Na4BaS2Cl2 (P4/mmm)

Na4BaS2Cl2 was modelled from Na4BaS2I2 (P4/mmm; itself a randomly generated crystal) by replacing I by Cl.

How was it computed?
The geometry is from PBEsol (VASP, 450 eV cutoff) under symmetry constraints. Single-point runs followed with the hybrid HSE06@PBE (GPAW). Values from the machine-learned potential PET-MAD-S 1.6 follow a separate relaxation.

Computing times, on virtual CPUs of a shared server
Method | k-points | One run
PBEsol (VASP) | 5×5×2 | not given
SCAN (VASP) | 5×5×2 | not given
HSE06@PBE (GPAW) | 3×3×1 | 40 s on 2 CPUs
PET-MAD-S 1.6 | n/a | under 1 s on 1 CPU
One run is the wall time to compute the 9-atom cell from scratch, at fixed geometry with those k-points, plus any analysis of its bands, orbitals and charges, which differs between methods.

A machine-learned potential finds that this structure, once disturbed, distorts and gains at least 28 meV per atom. The formation energy's elemental references include the S8 molecule.

What does the calculation predict?
Property | Method and value
Band gap (eV) | PBEsol gives 2.22, HSE06@PBE gives 3.31
Formation energy (eV/atom) | PBEsol gives −1.444, PET-MAD-S 1.6 gives −1.729
Volume per atom (Å³) | PBEsol gives 29.53, PET-MAD-S 1.6 gives 29.77
Bulk modulus (GPa) | PBEsol gives 23, PET-MAD-S 1.6 gives 23
Harmonic-mean electron mass (m_e) | PBEsol gives 0.361
Harmonic-mean hole mass (m_e) | PBEsol gives 1.28

In PBEsol the gap is indirect; the valence edge is mainly S p; the conduction edge is mainly Na s, S s and Cl s.

What is known of its stability?
At 0 K, PBEsol finds it unstable, with imaginary vibration at the zone centre (down to 30i cm⁻¹).

Where are the atoms?
{"space_group": "P4/mmm (No. 123)", "abc_angstrom": [4.826, 4.826, 11.408], "angles": [90, 90, 90], "sites": [["Na", "4i", 0, 0.5, 0.1543], ["S", "2h", 0.5, 0.5, 0.238], ["Cl", "1a", 0, 0, 0], ["Cl", "1b", 0, 0, 0.5], ["Ba", "1d", 0.5, 0.5, 0.5]]}